Relaxed crystal structures

SrHf7O15 (P-1), relaxed in r2SCAN:
{"group": "P-1", "cell": {"a": 7.337, "b": 7.368, "c": 10.238, "alpha": 88.3, "beta": 88.32, "gamma": 90}, "sites": [["Sr", "2i", 0.0049, 0.2524, 0.2426], ["Hf", "2i", 0.0056, 0.2465, 0.7448], ["Hf", "2i", 0.2413, 0.5227, 0.4876], ["Hf", "2i", 0.2432, 0.0137, 0.4957], ["Hf", "2i", 0.2645, 0.0207, 0.9953], ["Hf", "2i", 0.2731, 0.483, 1.0001], ["Hf", "2i", 0.4823, 0.2452, 0.74], ["Hf", "2i", 0.4968, 0.7276, 0.7321], ["O", "2i", 0.031, 0.4754, 0.6169], ["O", "2i", 0.0308, 0.9745, 0.3823], ["O", "2i", 0.0488, 0.9566, 0.116], ["O", "2i", 0.0694, 0.5532, 0.1176], ["O", "2i", 0.2355, 0.2649, 0.8747], ["O", "2i", 0.2523, 0.1951, 0.6407], ["O", "2i", 0.2574, 0.7077, 0.3325], ["O", "2i", 0.2688, 0.2857, 0.3898], ["O", "2i", 0.2709, 0.7731, 0.5978], ["O", "2i", 0.2862, 0.7535, 0.8891], ["O", "2i", 0.3035, 0.2385, 0.1178], ["O", "2i", 0.4536, 0.491, 0.6258], ["O", "2i", 0.462, 0.0048, 0.3604], ["O", "2i", 0.4667, 0.9183, 0.1052], ["O", "2i", 0.476, 0.5317, 0.1283]]}

Hf2O3 (P-4m2), relaxed in r2SCAN:
{"group": "P-4m2", "cell": {"a": 3.129, "c": 5.605}, "sites": [["Hf", "2g", 0, 0.5, 0.2566], ["O", "2g", 0, 0.5, 0.8653], ["O", "1c", 0.5, 0.5, 0.5]]}

HfO2 (Pnma), relaxed in r2SCAN:
{"group": "Pnma", "cell": {"a": 5.541, "b": 3.317, "c": 6.468}, "sites": [["Hf", "4c", 0.2479, 0.25, 0.109], ["O", "4c", 0.3602, 0.25, 0.4244], ["O", "4c", 0.0225, 0.75, 0.3404]]}

HfO2 (Pca21), relaxed in r2SCAN:
{"group": "Pca2_1", "cell": {"a": 5.247, "b": 5.031, "c": 5.06}, "sites": [["Hf", "4a", 0.0325, 0.267, 0.25], ["O", "4a", 0.367, 0.0699, 0.1102], ["O", "4a", 0.2321, 0.5388, -0.0001]]}

HfO2 (Pa-3), relaxed in r2SCAN:
{"group": "Pa-3", "cell": {"a": 5.16}, "sites": [["Hf", "4a", 0, 0, 0], ["O", "8c", 0.3325, 0.3325, 0.3325]]}

HfO (P-62m), relaxed in r2SCAN:
{"group": "P-62m", "cell": {"a": 5.209, "c": 3.176}, "sites": [["Hf", "1a", 0, 0, 0], ["Hf", "2d", "1/3", "2/3", 0.5], ["O", "3f", 0.4073, 0, 0]]}

HfO2 (Pbca), relaxed in r2SCAN:
{"group": "Pbca", "cell": {"a": 10.012, "b": 5.23, "c": 5.063}, "sites": [["Hf", "8c", 0.8845, 0.0351, 0.2547], ["O", "8c", 0.7899, 0.3742, 0.1275], ["O", "8c", 0.9771, 0.7385, 0.4977]]}

Hf2O3 (P42/nmc), relaxed in r2SCAN:
{"group": "P4_2/nmc", "origin": 1, "cell": {"a": 3.128, "c": 11.221}, "sites": [["Hf", "4d", 0, 0.5, 0.1216], ["O", "4d", 0, 0.5, 0.3175], ["O", "2a", 0, 0, 0]]}
